Relaxed surfaces of FeGa (R-3m)

Miller indices refer to the conventional cell with roughly a = 12.4 Å, c = 7.8 Å. A slab's termination, or an adsorbate's site, needn't be the most stable one. Unless it was free, the lattice is the bulk crystal's, which may come from another functional.

A (11-20) slab with O added as an adsorbate (Fe26Ga26O, net moment 66.3 μB), relaxed in r2SCAN with the first 35 atoms held:
53
Lattice="7.6399 0 0 2.5869 7.2525 0 0 0 25.199" pbc="T T F"
Ga 1.264 2.222 5.72
Ga 8.963 5.031 5.72
Ga 6.083 2.553 5.908
Ga 4.144 4.7 5.908
Fe 5.175 0.109 6.172
Fe 5.052 7.144 6.172
Ga 0 0 6.704
Fe 3.696 2.023 6.744
Fe 6.531 5.229 6.744
Ga 7.674 3.335 8.086
Ga 2.553 3.918 8.086
Fe 5.976 1.287 8.22
Fe 5.113 3.626 8.184
Fe 4.251 5.965 8.22
Ga 3.82 0 8.278
Fe 1.693 1.393 8.298
Fe 8.534 5.859 8.298
Fe 3.718 2.125 9.571
Fe 6.508 5.128 9.571
Ga 0 0 9.663
Fe 5.199 0.178 10.385
Ga 6.135 2.655 10.372
Ga 4.092 4.598 10.372
Fe 5.028 7.074 10.385
Ga 1.408 2.228 10.663
Ga 8.819 5.024 10.663
Ga 3.705 1.398 12.036
Ga 6.522 5.855 12.036
Ga 6.619 0.971 12.327
Fe 7.554 3.448 12.314
Fe 2.673 3.804 12.314
Ga 3.608 6.281 12.327
Ga 5.113 3.626 13.036
Fe 1.395 1.501 13.128
Fe 8.832 5.751 13.128
Ga 5.049 0.305 14.445
Ga 8.929 3.628 14.422
Fe 6.783 5.015 14.42
Fe 7.636 0.019 14.497
Fe 3.398 2.222 14.457
Fe 6.788 2.359 14.495
Fe 3.431 4.913 14.505
Ga 5.122 6.943 14.612
Fe 8.728 5.695 15.873
Fe 1.419 1.577 15.989
Ga 5.092 3.607 15.987
Fe 7.558 3.621 16.618
Fe 2.623 3.844 16.625
Ga 6.612 0.984 16.705
Ga 3.486 6.239 16.801
Ga 4.013 1.2 16.856
Ga 6.253 5.811 17.008
O 1.333 2.803 17.521
